Relaxed structures: P42/ncm AuI(001) on P-421m BaSe3(100)

5 cells of AuI(001) on 3 of BaSe3(100), with [100] along [001]; the film is strained by +2.5% and −1.1% in the plane and −0.6% along its normal. The learned potential PET-MAD placed the film on the substrate, for up to three pairs of terminations. DFT then relaxed up to 6 Å on each side of the interface, with the rest of the substrate held and the rest of the film rigid, and the same atoms of each slab alone.

The strained slab of P42/ncm AuI(001) alone (30 Au and 30 I atoms), relaxed in r2SCAN+rVV10:
60
Lattice="4.2286 0 0 0 21.9226 0 0 0 32" pbc="T T F"
I 3.962 1.449 6.888
I 3.95 5.837 6.89
I 3.933 10.223 6.888
I 3.936 14.605 6.886
I 3.947 18.987 6.884
Au 0.787 0.356 9.03
Au 2.908 2.542 9.031
Au 0.78 4.746 9.03
Au 2.893 6.931 9.031
Au 0.763 9.135 9.03
Au 2.881 11.319 9.03
Au 0.763 13.518 9.03
Au 2.887 15.7 9.03
Au 0.772 17.899 9.029
Au 2.9 20.08 9.029
I 1.846 3.646 11.159
I 1.831 8.036 11.158
I 1.826 12.422 11.162
I 1.832 16.802 11.162
I 1.847 21.183 11.163
I 3.951 1.464 13.862
I 3.951 5.849 13.862
I 3.951 10.233 13.862
I 3.951 14.618 13.862
I 3.951 19.002 13.862
Au 2.901 0.358 15.995
Au 0.783 2.552 16.001
Au 2.901 4.743 15.995
Au 0.783 6.936 16.001
Au 2.901 9.127 15.995
Au 0.783 11.321 16.001
Au 2.901 13.512 15.995
Au 0.783 15.705 16.001
Au 2.901 17.896 15.995
Au 0.783 20.09 16.001
I 1.84 3.652 18.132
I 1.84 8.036 18.132
I 1.84 12.421 18.132
I 1.84 16.805 18.132
I 1.84 21.19 18.132
I 3.951 1.451 20.824
I 3.951 5.836 20.824
I 3.951 10.22 20.824
I 3.951 14.605 20.824
I 3.951 18.989 20.824
Au 0.788 0.357 22.971
Au 2.891 2.561 22.967
Au 0.788 4.741 22.971
Au 2.891 6.945 22.967
Au 0.788 9.126 22.971
Au 2.891 11.33 22.967
Au 0.788 13.51 22.971
Au 2.891 15.714 22.967
Au 0.788 17.895 22.971
Au 2.891 20.099 22.967
I 1.844 3.652 25.126
I 1.844 8.037 25.126
I 1.844 12.421 25.126
I 1.844 16.806 25.126
I 1.844 21.191 25.126
